Relaxed structures from a DFT study of P substituting for Si at the (103)[010] symmetric tilt grain boundary in C11b MoSi2

They can include metastable forms and reference structures, such as a clean host or a free molecule. Learned potentials proposed many of the starting structures, and made any amorphous part.

A periodic cell (Mo60PSi119), relaxed in r2SCAN with the first 15 atoms held:
180
Lattice="8.0044 6.1925 0 -8.0044 6.1925 0 0 0 24.2458" pbc="T T T"
Si -2.401 2.335 0
Si 0.8 2.334 0
Mo -4.002 4.344 0
Mo -0.8 4.344 0
Mo 2.401 4.343 0
Mo 5.603 4.344 0
Si -5.603 6.363 0
Si -2.401 6.364 0
Si 0.8 6.364 0
Si 4.002 6.364 0
Si 7.204 6.364 0
Si -4.002 8.527 0
Si -0.8 8.527 0
Si 2.401 8.527 0
Mo 0.8 10.536 0
Mo -0.76 1.862 2.023
Si -2.38 3.917 2.019
Si 0.821 3.917 2.02
Si 4.023 3.917 2.02
Si -7.181 5.998 2.019
Si -3.979 5.998 2.018
Si -0.778 5.998 2.019
Si 2.424 5.998 2.019
Si 5.626 5.998 2.018
Mo -5.562 8.054 2.023
Mo -2.361 8.054 2.023
Mo 0.841 8.054 2.023
Mo 4.043 8.054 2.023
Si -0.78 10.11 2.02
Si 2.422 10.11 2.02
Si 0.824 1.438 4.028
Mo -5.578 5.58 4.039
Mo -2.377 5.58 4.04
Mo 0.825 5.58 4.039
Mo 4.027 5.58 4.04
Si -3.978 7.63 4.028
Si -0.777 7.63 4.029
Si 2.425 7.63 4.029
Si 5.627 7.631 4.028
Mo -0.776 11.773 4.04
Si -3.977 3.523 4.053
Si -0.775 3.523 4.053
Si 2.427 3.523 4.053
Si -2.376 9.715 4.054
Si 0.826 9.716 4.054
Si -3.977 5.151 6.044
Si -0.775 5.151 6.044
Si 2.426 5.151 6.044
Si 5.629 5.151 6.043
Si 0.826 11.343 6.044
Si -0.774 1.042 6.073
Mo -2.377 3.095 6.064
Mo 0.825 3.096 6.062
Si -5.574 7.236 6.073
Si -2.375 7.235 6.075
Si 0.824 7.236 6.073
Si 4.027 7.234 6.073
Mo -3.977 9.289 6.064
Mo -0.777 9.289 6.064
Mo 2.425 9.289 6.062
Si -0.774 2.67 8.064
Si 2.426 2.668 8.065
Si -5.577 4.755 8.089
Si -2.378 4.755 8.091
Si 0.822 4.755 8.089
Si 4.029 4.753 8.09
Mo -7.177 6.804 8.081
Mo -3.976 6.805 8.087
Mo -0.777 6.805 8.087
Mo 2.424 6.805 8.08
Mo 5.628 6.802 8.088
Si -2.377 8.865 8.071
Si 0.825 8.861 8.066
Si 4.025 8.862 8.064
Si -0.78 10.945 8.091
Si -2.379 2.28 10.088
Si 0.823 2.276 10.101
Mo -3.963 4.325 10.103
Mo -0.759 4.325 10.104
Mo 2.443 4.331 10.096
Si -5.579 6.387 10.101
Si -2.38 6.387 10.104
Si 0.821 6.387 10.1
Si 4.001 6.395 10.079
Si 7.25 6.394 10.077
Si -3.978 8.47 10.101
Si -0.783 8.47 10.102
Si 2.423 8.468 10.103
Mo -2.364 10.538 10.12
Mo 0.838 10.523 10.101
Mo -0.82 1.81 12.122
Si -2.401 3.849 12.123
Si 3.973 3.845 12.123
Si 0.807 3.86 12.122
Si -7.202 6.007 12.124
Si -4 6.017 12.123
Si -0.801 6.017 12.123
Si 2.401 6.007 12.122
P 5.604 6.027 12.123
Mo -5.611 8.039 12.123
Mo -2.401 8.047 12.123
Mo 0.81 8.039 12.123
Mo 4.024 8.003 12.124
Si -0.77 10.038 12.124
Si 2.396 10.052 12.124
Si 0.78 2.276 14.143
Mo -4.042 4.325 14.143
Mo -0.838 4.326 14.143
Mo 2.366 4.331 14.145
Mo 5.568 4.346 14.126
Si -5.622 6.387 14.146
Si -2.422 6.387 14.142
Si 0.778 6.387 14.146
Si -4.018 8.47 14.144
Si -0.823 8.47 14.145
Si 2.38 8.468 14.145
Si -2.422 2.28 14.158
Si 3.958 6.395 14.17
Si 7.206 6.395 14.168
Mo 0.761 10.524 14.15
Mo 0.779 0.613 16.166
Si -0.822 2.67 16.182
Si 2.378 2.669 16.18
Si -5.624 4.755 16.157
Si -2.424 4.755 16.155
Si 0.776 4.755 16.157
Si 3.983 4.752 16.154
Mo -4.024 6.806 16.159
Mo -0.825 6.805 16.159
Mo 2.375 6.804 16.165
Mo 5.58 6.803 16.158
Si -2.424 8.865 16.175
Si 0.777 8.861 16.181
Si 3.977 8.862 16.182
Si -0.826 10.946 16.156
Si -0.825 1.042 18.173
Mo -2.425 3.095 18.182
Mo 0.777 3.097 18.184
Mo 3.98 3.096 18.182
Si -4.027 5.152 18.202
Si -0.826 5.152 18.202
Si 2.376 5.151 18.202
Si 5.578 5.152 18.203
Si -5.625 7.236 18.173
Si -2.426 7.235 18.171
Si 0.773 7.236 18.173
Si 3.976 7.234 18.173
Mo -0.825 9.289 18.182
Mo 2.378 9.289 18.184
Si 0.776 11.344 18.202
Si 0.777 1.438 20.218
Si -4.027 3.523 20.193
Si -0.825 3.523 20.193
Si 2.377 3.524 20.192
Mo -5.627 5.581 20.206
Mo -2.425 5.58 20.206
Mo 0.776 5.581 20.206
Mo 3.978 5.58 20.206
Mo 7.18 5.58 20.206
Si -4.025 7.631 20.217
Si -0.824 7.631 20.218
Si 2.378 7.631 20.218
Si 5.58 7.631 20.218
Si -2.426 9.716 20.192
Si 0.776 9.716 20.192
Mo -0.841 1.862 22.223
Mo 2.361 1.862 22.223
Si -2.422 3.917 22.226
Si 0.78 3.917 22.226
Si 3.982 3.918 22.226
Si -7.226 5.998 22.227
Si -4.024 5.998 22.227
Si -0.823 5.998 22.227
Si 2.379 5.998 22.227
Si 5.581 5.998 22.227
Mo -2.442 8.054 22.223
Mo 0.759 8.054 22.223
Mo 3.961 8.054 22.223
Si -0.821 10.11 22.226
Si 2.381 10.11 22.226

A periodic cell (Mo60PSi119), relaxed in r2SCAN with the first 15 atoms held:
180
Lattice="8.0044 6.1925 0 -8.0044 6.1925 0 0 0 24.2458" pbc="T T T"
Si -2.401 2.335 0
Si 0.8 2.334 0
Mo -4.002 4.344 0
Mo -0.8 4.344 0
Mo 2.401 4.343 0
Mo 5.603 4.344 0
Si -5.603 6.363 0
Si -2.401 6.364 0
Si 0.8 6.364 0
Si 4.002 6.364 0
Si 7.204 6.364 0
Si -4.002 8.527 0
Si -0.8 8.527 0
Si 2.401 8.527 0
Mo 0.8 10.536 0
Mo -0.749 1.861 2.023
Si -2.375 3.917 2.019
Si 0.827 3.917 2.019
Si 4.029 3.917 2.019
Si -7.175 5.998 2.018
Si -3.973 5.997 2.019
Si -0.772 5.998 2.018
Si 2.43 5.997 2.018
Si 5.632 5.997 2.018
Mo -5.552 8.054 2.024
Mo -2.35 8.054 2.024
Mo 0.852 8.054 2.023
Mo 4.054 8.053 2.023
Si -0.773 10.109 2.019
Si 2.429 10.109 2.019
Si 0.832 1.437 4.028
Mo -5.57 5.579 4.042
Mo -2.37 5.58 4.042
Mo 0.832 5.579 4.04
Mo 4.035 5.578 4.041
Si -3.971 7.63 4.028
Si -0.769 7.63 4.029
Si 2.433 7.629 4.028
Si 5.634 7.63 4.028
Mo -0.768 11.772 4.04
Si -3.969 3.522 4.054
Si -0.77 3.523 4.052
Si 2.433 3.522 4.052
Si -2.367 9.714 4.052
Si 0.836 9.715 4.052
Si -0.767 5.149 6.044
Si 2.434 5.15 6.041
Si 5.639 5.15 6.041
Si -3.968 5.152 6.05
Si 0.834 11.342 6.044
Si -0.766 1.041 6.074
Mo -2.37 3.095 6.064
Mo 0.83 3.095 6.06
Si -5.565 7.231 6.077
Si -2.37 7.231 6.077
Si 0.835 7.233 6.074
Si 4.037 7.234 6.074
Mo -3.97 9.286 6.064
Mo -0.765 9.287 6.06
Mo 2.435 9.287 6.064
Si 2.417 2.675 8.045
Si -2.351 8.867 8.049
Si -0.768 2.668 8.065
Si -5.567 4.755 8.091
Si -2.373 4.755 8.089
Si 0.833 4.751 8.092
Si 4.037 4.759 8.075
Mo -7.167 6.803 8.088
Mo -3.969 6.815 8.102
Mo -0.77 6.801 8.087
Mo 2.433 6.798 8.088
Mo 5.639 6.801 8.087
Si 0.836 8.86 8.065
Si 4.036 8.857 8.068
Si -0.767 10.944 8.091
Si -2.373 2.271 10.104
Si 0.818 2.268 10.101
Mo -3.946 4.331 10.098
Mo -0.736 4.327 10.102
Mo 2.486 4.296 10.093
Si -5.588 6.366 10.109
Si -2.351 6.362 10.108
Si 0.83 6.383 10.104
Si 4.033 6.378 10.101
Si 7.234 6.38 10.103
P -3.971 8.485 10.126
Si -0.759 8.462 10.099
Si 2.431 8.464 10.103
Mo -2.365 10.494 10.086
Mo 0.849 10.518 10.101
Mo -0.797 1.844 12.123
Si -2.4 3.854 12.125
Si 0.799 3.856 12.125
Si -7.205 6.015 12.127
Si -4.002 6.002 12.13
Si -0.798 6.016 12.128
Si 2.399 6.017 12.122
Si 5.607 6.013 12.121
Mo -5.584 8.043 12.097
Mo -2.421 8.045 12.093
Mo 0.798 8.037 12.123
Mo 4.002 8.036 12.121
Si -0.804 10.05 12.121
Si 2.399 10.047 12.125
Si 3.997 3.893 12.162
Si -2.431 2.275 14.146
Si 0.768 2.278 14.146
Mo -4.056 4.331 14.142
Mo -0.857 4.331 14.147
Mo 2.343 4.333 14.145
Mo 5.554 4.333 14.147
Si -5.634 6.39 14.143
Si -2.43 6.391 14.142
Si 0.769 6.389 14.148
Si 3.973 6.391 14.148
Si 7.176 6.388 14.147
Si -4.032 8.472 14.143
Si -0.828 8.472 14.143
Si 2.374 8.467 14.146
Mo 0.749 10.523 14.147
Mo 0.77 0.614 16.159
Si -0.834 2.67 16.18
Si 2.368 2.671 16.18
Si -5.635 4.754 16.154
Si -2.434 4.755 16.154
Si 0.765 4.756 16.158
Si 3.971 4.756 16.158
Mo -4.035 6.807 16.155
Mo -0.835 6.806 16.159
Mo 2.368 6.804 16.161
Mo 5.57 6.804 16.161
Si -2.433 8.864 16.18
Si 0.767 8.862 16.179
Si 3.969 8.862 16.18
Si -0.83 10.949 16.158
Si -0.834 1.043 18.171
Mo -2.434 3.097 18.184
Mo 0.768 3.097 18.184
Mo 3.97 3.097 18.183
Si -4.036 5.152 18.2
Si -0.835 5.152 18.201
Si 2.368 5.152 18.201
Si 5.57 5.152 18.201
Si -5.636 7.235 18.17
Si -2.435 7.236 18.17
Si 0.767 7.235 18.171
Si 3.969 7.235 18.171
Mo -0.832 9.289 18.184
Mo 2.37 9.289 18.184
Si 0.768 11.345 18.201
Si 0.769 1.439 20.217
Si -4.035 3.524 20.192
Si -0.833 3.524 20.192
Si 2.369 3.524 20.192
Mo -5.635 5.581 20.206
Mo -2.433 5.581 20.206
Mo 0.768 5.581 20.206
Mo 3.97 5.581 20.207
Mo 7.172 5.581 20.206
Si -4.033 7.631 20.217
Si -0.832 7.631 20.217
Si 2.37 7.631 20.217
Si 5.572 7.631 20.217
Si -2.434 9.716 20.192
Si 0.768 9.716 20.192
Mo -0.852 1.862 22.224
Mo 2.35 1.862 22.224
Si -2.428 3.918 22.225
Si 0.774 3.917 22.226
Si 3.975 3.917 22.226
Si -7.233 5.998 22.226
Si -4.031 5.998 22.227
Si -0.829 5.998 22.226
Si 2.373 5.998 22.227
Si 5.574 5.998 22.227
Mo -2.453 8.054 22.224
Mo 0.749 8.054 22.224
Mo 3.95 8.054 22.224
Si -0.827 10.11 22.225
Si 2.374 10.11 22.225

A periodic cell (Mo60PSi119), relaxed in r2SCAN with the first 15 atoms held:
180
Lattice="8.0044 6.1925 0 -8.0044 6.1925 0 0 0 24.2458" pbc="T T T"
Si -2.401 2.335 0
Si 0.8 2.334 0
Mo -4.002 4.344 0
Mo -0.8 4.344 0
Mo 2.401 4.343 0
Mo 5.603 4.344 0
Si -5.603 6.363 0
Si -2.401 6.364 0
Si 0.8 6.364 0
Si 4.002 6.364 0
Si 7.204 6.364 0
Si -4.002 8.527 0
Si -0.8 8.527 0
Si 2.401 8.527 0
Mo 0.8 10.536 0
Mo -0.771 1.863 2.022
Si -2.387 3.919 2.018
Si 0.816 3.919 2.018
Si 4.017 3.918 2.018
Si -7.188 5.999 2.017
Si -3.986 5.999 2.017
Si -0.784 5.999 2.017
Si 2.418 5.999 2.017
Si 5.62 5.998 2.017
Mo -5.574 8.055 2.023
Mo -2.372 8.055 2.023
Mo 0.829 8.055 2.023
Mo 4.03 8.055 2.022
Si -0.786 10.111 2.019
Si 2.416 10.111 2.018
Si 0.817 1.44 4.028
Mo -5.585 5.582 4.04
Mo -2.384 5.583 4.04
Mo 0.818 5.582 4.04
Mo 4.02 5.581 4.04
Si -3.985 7.632 4.027
Si -0.783 7.633 4.027
Si 2.419 7.632 4.027
Si 5.62 7.63 4.026
Mo -0.783 11.773 4.04
Si -3.984 3.524 4.05
Si -0.782 3.524 4.05
Si 2.419 3.525 4.051
Si -2.383 9.718 4.053
Si 0.819 9.718 4.051
Si -3.987 5.154 6.039
Si -0.779 5.154 6.039
Si 2.42 5.154 6.044
Si 5.622 5.154 6.044
Si 0.819 11.346 6.044
Si -0.781 1.044 6.073
Mo -2.384 3.094 6.055
Mo 0.819 3.099 6.062
Si -5.586 7.238 6.071
Si -2.382 7.238 6.073
Si 0.821 7.238 6.071
Si 4.021 7.236 6.073
Mo -3.985 9.289 6.063
Mo -0.782 9.289 6.063
Mo 2.418 9.292 6.062
Si -2.382 4.73 8.048
Si -0.78 2.669 8.066
Si 2.419 2.671 8.064
Si -5.583 4.758 8.091
Si 0.818 4.758 8.09
Si 4.018 4.76 8.093
Mo -7.183 6.808 8.084
Mo -3.969 6.806 8.098
Mo -0.798 6.807 8.098
Mo 2.418 6.809 8.084
Mo 5.621 6.807 8.088
Si -2.383 8.879 8.06
Si 0.82 8.864 8.063
Si 4.019 8.862 8.066
Si -0.78 10.952 8.093
Si -2.385 2.286 10.105
Si 0.814 2.281 10.105
Mo 2.425 4.333 10.101
Mo -3.944 4.369 10.092
Mo -0.791 4.364 10.088
Si -5.599 6.394 10.108
P -2.382 6.37 10.061
Si 0.831 6.392 10.106
Si 4.02 6.391 10.105
Si 7.22 6.391 10.105
Si -4.006 8.485 10.095
Si -0.76 8.487 10.095
Si 2.419 8.471 10.106
Mo -2.37 10.516 10.103
Mo 0.84 10.525 10.101
Mo -0.8 1.857 12.118
Si -2.4 3.876 12.141
Si 0.796 3.863 12.126
Si 4.005 3.854 12.127
Si -7.203 6.019 12.129
Si -4.005 6 12.14
Si -0.797 5.999 12.139
Si 2.401 6.017 12.128
Si 5.603 6.024 12.125
Mo -5.601 8.041 12.12
Mo -2.4 8.019 12.097
Mo 0.798 8.039 12.119
Mo 4.002 8.05 12.117
Si -0.805 10.047 12.127
Si 2.402 10.055 12.128
Si -2.418 2.278 14.147
Si 0.789 2.276 14.147
Mo 2.377 4.33 14.149
Mo 5.573 4.329 14.142
Si -5.622 6.384 14.147
Si -2.418 6.375 14.141
Si 0.786 6.384 14.147
Si 3.985 6.389 14.145
Si 7.188 6.389 14.145
Si -4.012 8.463 14.14
Si -0.824 8.462 14.139
Si 2.381 8.467 14.147
Mo 0.764 10.521 14.148
Mo -4.039 4.325 14.16
Mo -0.825 4.325 14.16
Mo 0.782 0.61 16.163
Si -0.818 2.667 16.183
Si 2.386 2.667 16.178
Si -5.624 4.751 16.16
Si -2.42 4.752 16.162
Si 0.786 4.752 16.16
Si 3.985 4.752 16.155
Mo -4.019 6.802 16.162
Mo -0.82 6.801 16.161
Mo 2.382 6.803 16.163
Mo 5.585 6.803 16.162
Si -2.42 8.859 16.178
Si 0.779 8.859 16.178
Si 3.983 8.86 16.183
Si -0.819 10.945 16.155
Si -0.819 1.04 18.172
Mo -2.419 3.094 18.188
Mo 0.784 3.094 18.187
Mo 3.985 3.094 18.185
Si -4.022 5.149 18.202
Si -0.819 5.149 18.202
Si 2.384 5.15 18.202
Si 5.584 5.15 18.201
Si -5.621 7.232 18.171
Si -2.42 7.232 18.171
Si 0.781 7.232 18.171
Si 3.983 7.232 18.172
Mo -0.819 9.287 18.185
Mo 2.382 9.287 18.187
Si 0.781 11.342 18.202
Si 0.783 1.436 20.217
Si -4.021 3.521 20.194
Si -0.818 3.521 20.194
Si 2.384 3.521 20.193
Mo -5.621 5.579 20.208
Mo -2.419 5.579 20.208
Mo 0.783 5.579 20.208
Mo 3.985 5.579 20.208
Mo 7.186 5.579 20.208
Si -4.02 7.629 20.217
Si -0.819 7.629 20.217
Si 2.383 7.629 20.217
Si 5.585 7.629 20.218
Si -2.42 9.714 20.193
Si 0.781 9.714 20.193
Mo -0.83 1.861 22.225
Mo 2.372 1.861 22.225
Si -2.416 3.916 22.226
Si 0.785 3.916 22.226
Si 3.987 3.916 22.226
Si -7.221 5.997 22.227
Si -4.019 5.996 22.227
Si -0.817 5.996 22.227
Si 2.385 5.996 22.227
Si 5.587 5.997 22.227
Mo -2.431 8.053 22.225
Mo 0.77 8.053 22.225
Mo 3.973 8.053 22.225
Si -0.816 10.109 22.226
Si 2.386 10.109 22.226

A periodic cell (Mo60PSi119), relaxed in r2SCAN with the first 15 atoms held:
180
Lattice="8.0044 6.1925 0 -8.0044 6.1925 0 0 0 24.2458" pbc="T T T"
Si -2.401 2.335 0
Si 0.8 2.334 0
Mo -4.002 4.344 0
Mo -0.8 4.344 0
Mo 2.401 4.343 0
Mo 5.603 4.344 0
Si -5.603 6.363 0
Si -2.401 6.364 0
Si 0.8 6.364 0
Si 4.002 6.364 0
Si 7.204 6.364 0
Si -4.002 8.527 0
Si -0.8 8.527 0
Si 2.401 8.527 0
Mo 0.8 10.536 0
Mo -0.745 1.861 2.022
Si -2.371 3.917 2.019
Si 0.83 3.917 2.019
Si 4.032 3.917 2.019
Si -7.172 5.997 2.019
Si -3.97 5.998 2.018
Si -0.768 5.998 2.018
Si 2.434 5.997 2.018
Si 5.635 5.998 2.018
Mo -5.548 8.054 2.022
Mo -2.346 8.054 2.022
Mo 0.856 8.054 2.022
Mo 4.058 8.054 2.022
Si -0.771 10.11 2.019
Si 2.431 10.11 2.019
Si 0.836 1.438 4.028
Mo -5.566 5.58 4.039
Mo -2.365 5.58 4.039
Mo 0.838 5.58 4.038
Mo 4.039 5.58 4.039
Si -3.966 7.631 4.028
Si -0.764 7.631 4.028
Si 2.438 7.631 4.028
Si 5.639 7.63 4.028
Mo -0.764 11.773 4.039
Si -3.964 3.523 4.052
Si -0.763 3.523 4.053
Si 2.439 3.523 4.052
Si -2.364 9.716 4.052
Si 0.838 9.716 4.052
Si -3.962 5.152 6.044
Si -0.76 5.15 6.042
Si 2.442 5.151 6.044
Si 5.644 5.152 6.044
Si 0.841 11.345 6.043
Si -0.76 1.042 6.074
Mo -2.363 3.095 6.062
Mo 0.839 3.096 6.061
Si -5.562 7.236 6.073
Si -2.36 7.234 6.072
Si 0.842 7.234 6.072
Si 4.043 7.235 6.073
Mo -3.963 9.29 6.062
Mo -0.763 9.29 6.06
Mo 2.442 9.289 6.059
Si -0.759 2.671 8.066
Si 2.442 2.671 8.066
Si -5.562 4.754 8.088
Si -2.36 4.756 8.088
Si 0.84 4.755 8.088
Si 4.041 4.755 8.09
Mo -7.163 6.806 8.082
Mo -3.959 6.809 8.086
Mo -0.759 6.802 8.078
Mo 2.444 6.805 8.085
Mo 5.643 6.801 8.086
Si -2.363 8.865 8.06
Si 0.847 8.864 8.057
Si 4.044 8.863 8.065
Si -0.757 10.947 8.089
Si -2.365 2.278 10.101
Si 0.838 2.279 10.1
Mo -3.933 4.336 10.1
Mo -0.732 4.335 10.101
Mo 2.471 4.335 10.096
Si -5.566 6.389 10.095
Si -2.364 6.39 10.103
Si 0.842 6.386 10.101
Si 4.043 6.388 10.102
Si 7.246 6.396 10.093
Si -0.753 8.449 10.058
Si -3.967 8.473 10.106
Si 2.442 8.472 10.099
Mo -2.302 10.521 10.13
Mo 0.867 10.52 10.09
Mo -0.8 1.847 12.123
Si -2.398 3.861 12.122
Si 0.798 3.861 12.124
Si 3.984 3.875 12.131
Si -7.195 6.026 12.113
Si -4.005 6.019 12.123
Si -0.799 6.028 12.123
Si 2.406 6.019 12.122
Si 5.596 6.026 12.133
Mo -5.599 8.043 12.122
Mo 3.999 8.043 12.124
Mo -2.382 8.075 12.126
Mo 0.783 8.075 12.12
P -0.799 9.996 12.123
Si 2.42 10.068 12.114
Si -2.437 2.28 14.146
Si 0.765 2.278 14.144
Mo -4.07 4.335 14.15
Mo -0.867 4.335 14.145
Mo 2.334 4.336 14.146
Si -5.643 6.388 14.144
Si -2.442 6.387 14.145
Si 0.764 6.391 14.143
Si -4.042 8.472 14.147
Si 2.367 8.474 14.14
Mo 0.703 10.522 14.117
Mo 5.538 4.328 14.156
Si 3.966 6.39 14.15
Si 7.162 6.397 14.153
Si -0.846 8.449 14.188
Mo 0.761 0.609 16.16
Si -0.841 2.671 16.18
Si 2.36 2.671 16.181
Si -5.641 4.755 16.156
Si -2.44 4.755 16.157
Si 0.76 4.757 16.157
Si 3.962 4.754 16.158
Mo -4.043 6.805 16.16
Mo -0.841 6.802 16.168
Mo 2.36 6.809 16.16
Mo 5.562 6.806 16.164
Si -2.447 8.865 16.189
Si 0.763 8.866 16.186
Si 3.963 8.864 16.18
Si -0.842 10.947 16.157
Si -0.84 1.042 18.172
Mo -2.439 3.096 18.185
Mo 0.763 3.095 18.184
Mo 3.962 3.097 18.187
Si -4.042 5.152 18.202
Si -0.84 5.151 18.204
Si 2.361 5.152 18.202
Si 5.563 5.153 18.203
Si -5.643 7.235 18.173
Si -2.442 7.234 18.174
Si 0.76 7.235 18.174
Si 3.962 7.236 18.173
Mo -0.837 9.291 18.186
Mo 2.363 9.29 18.184
Si 0.76 11.345 18.202
Si 0.765 1.438 20.218
Si -4.039 3.524 20.194
Si -0.838 3.523 20.193
Si 2.363 3.524 20.194
Mo -5.639 5.58 20.207
Mo -2.438 5.581 20.208
Mo 0.764 5.58 20.207
Mo 3.965 5.58 20.207
Mo 7.168 5.581 20.207
Si -4.038 7.631 20.218
Si -0.837 7.631 20.218
Si 2.366 7.631 20.218
Si 5.567 7.631 20.218
Si -2.439 9.716 20.194
Si 0.764 9.716 20.194
Mo -0.857 1.861 22.224
Mo 2.345 1.862 22.224
Si -2.431 3.917 22.226
Si 0.771 3.917 22.227
Si 3.972 3.917 22.227
Si -7.236 5.998 22.227
Si -4.034 5.998 22.228
Si -0.832 5.998 22.227
Si 2.369 5.998 22.228
Si 5.571 5.998 22.227
Mo -2.457 8.054 22.224
Mo 0.745 8.054 22.223
Mo 3.946 8.054 22.224
Si -0.83 10.11 22.226
Si 2.372 10.11 22.226

A slab (Mo60PSi119), relaxed in r2SCAN with the first 15 atoms held:
180
Lattice="8.0044 6.1925 0 -8.0044 6.1925 0 0 0 35.27" pbc="T T F"
Si -2.403 2.334 18.648
Si 0.799 2.334 18.648
Mo -4.004 4.343 18.646
Mo -0.802 4.343 18.646
Mo 2.4 4.343 18.646
Mo 5.601 4.343 18.646
Si -5.604 6.364 18.648
Si -2.403 6.364 18.648
Si 0.799 6.364 18.648
Si 4 6.364 18.648
Si 7.202 6.364 18.648
Si -4.004 8.526 18.648
Si -0.802 8.526 18.648
Si 2.4 8.526 18.648
Mo 0.799 10.535 18.646
Si 3.963 3.825 6.48
Si -2.398 3.852 6.489
Si 0.801 3.87 6.5
Si -0.753 10.023 6.477
Si 2.403 10.062 6.501
Mo -0.826 1.802 6.635
Si -7.19 6.038 6.568
Si 2.379 6.042 6.572
Si -3.999 6.073 6.579
Si -0.806 6.07 6.576
P 5.6 6.146 6.606
Mo -5.618 8.013 6.611
Mo -2.396 8.032 6.612
Mo 0.82 8.015 6.613
Mo 4.035 7.994 6.635
Si -2.4 2.287 8.546
Si 0.8 2.267 8.514
Mo -4 4.352 8.528
Mo -0.802 4.351 8.53
Mo 2.401 4.353 8.531
Mo 5.604 4.374 8.492
Si -5.606 6.408 8.543
Si -2.399 6.412 8.538
Si 0.803 6.409 8.544
Si -4.003 8.46 8.507
Si -0.796 8.462 8.508
Si 2.405 8.459 8.515
Mo 0.802 10.545 8.534
Si 3.994 6.414 8.555
Si 7.215 6.414 8.556
Si -5.6 4.767 10.543
Si -2.4 4.769 10.544
Si 0.799 4.767 10.543
Si 4.006 4.764 10.535
Si -0.803 10.957 10.536
Mo 0.802 0.63 10.586
Si -0.796 2.688 10.57
Si 2.402 2.688 10.563
Mo -4 6.825 10.58
Mo -0.802 6.825 10.58
Mo 2.401 6.823 10.586
Mo 5.604 6.819 10.582
Si -2.401 8.883 10.554
Si 0.801 8.88 10.564
Si 4 8.88 10.57
Si -0.799 1.046 12.572
Mo -2.401 3.103 12.588
Mo 0.801 3.104 12.588
Mo 4.005 3.104 12.584
Si -4.002 5.161 12.594
Si -0.8 5.16 12.595
Si 2.403 5.159 12.593
Si 5.604 5.16 12.594
Si -5.601 7.24 12.57
Si -2.401 7.24 12.568
Si 0.8 7.24 12.57
Si 4.002 7.239 12.572
Mo -0.802 9.297 12.584
Mo 2.402 9.297 12.588
Si 0.8 11.351 12.593
Si 0.801 1.442 14.617
Si -4.002 3.527 14.591
Si -0.8 3.527 14.591
Si 2.403 3.527 14.589
Mo -5.602 5.583 14.612
Mo -2.401 5.583 14.612
Mo 0.801 5.583 14.612
Mo 4.003 5.583 14.612
Mo 7.204 5.583 14.613
Si -4.001 7.635 14.616
Si -0.801 7.635 14.616
Si 2.401 7.634 14.617
Si 5.604 7.634 14.617
Si -2.401 9.719 14.589
Si 0.8 9.72 14.589
Mo -0.799 1.863 16.629
Mo 2.404 1.863 16.628
Si -2.401 3.919 16.627
Si 0.801 3.919 16.627
Si 4.003 3.919 16.627
Si -7.204 5.997 16.628
Si -4.002 5.997 16.628
Si -0.8 5.997 16.628
Si 2.401 5.997 16.628
Si 5.603 5.997 16.628
Mo -2.4 8.055 16.628
Mo 0.801 8.055 16.628
Mo 4.003 8.055 16.629
Si -0.8 10.111 16.627
Si 2.401 10.111 16.627
Mo -0.806 1.862 20.661
Mo 2.396 1.862 20.661
Si -2.405 3.92 20.669
Si 0.797 3.92 20.669
Si 3.999 3.92 20.669
Si -7.207 5.997 20.669
Si -4.006 5.997 20.669
Si -0.804 5.997 20.669
Si 2.398 5.997 20.669
Si 5.6 5.997 20.669
Mo -2.406 8.055 20.661
Mo 0.795 8.055 20.661
Mo 3.997 8.055 20.661
Si -0.804 10.112 20.669
Si 2.398 10.112 20.669
Si 0.797 1.442 22.682
Si -4.006 3.525 22.705
Si -0.804 3.525 22.705
Si 2.398 3.525 22.705
Mo -5.607 5.584 22.683
Mo -2.405 5.584 22.683
Mo 0.797 5.584 22.683
Mo 3.999 5.584 22.683
Mo 7.2 5.584 22.683
Si -4.006 7.635 22.682
Si -0.804 7.635 22.682
Si 2.398 7.635 22.682
Si 5.6 7.635 22.682
Si -2.405 9.717 22.705
Si 0.797 9.717 22.705
Si -0.804 1.055 24.732
Mo -2.405 3.11 24.691
Mo 0.797 3.11 24.691
Mo 3.999 3.11 24.691
Si -4.006 5.168 24.706
Si -0.804 5.168 24.706
Si 2.398 5.168 24.706
Si 5.6 5.168 24.706
Si -5.606 7.247 24.732
Si -2.405 7.247 24.732
Si 0.797 7.247 24.732
Si 3.999 7.247 24.732
Mo -0.804 9.302 24.691
Mo 2.398 9.302 24.691
Si 0.797 11.361 24.706
Mo 0.796 0.642 26.742
Si -0.803 2.7 26.732
Si 2.398 2.7 26.732
Mo -4.006 6.834 26.742
Mo -0.805 6.834 26.742
Mo 2.397 6.834 26.742
Mo 5.599 6.834 26.742
Si -2.404 8.892 26.732
Si 0.798 8.892 26.732
Si 3.999 8.892 26.732
Si -5.605 4.75 26.759
Si -2.403 4.75 26.759
Si 0.798 4.75 26.759
Si 4 4.75 26.759
Si -0.802 10.942 26.759
Si -2.405 2.354 28.694
Si 0.797 2.354 28.694
Mo -4.002 4.314 28.659
Mo -0.8 4.314 28.659
Mo 2.402 4.314 28.659
Si -4.005 8.547 28.694
Si -0.804 8.547 28.694
Si 2.398 8.547 28.694
Mo -2.401 10.507 28.659
Mo 0.801 10.507 28.659
Si -5.606 6.346 28.776
Si -2.404 6.346 28.776
Si 0.798 6.346 28.776
Si 4 6.346 28.776
Si 7.202 6.346 28.776
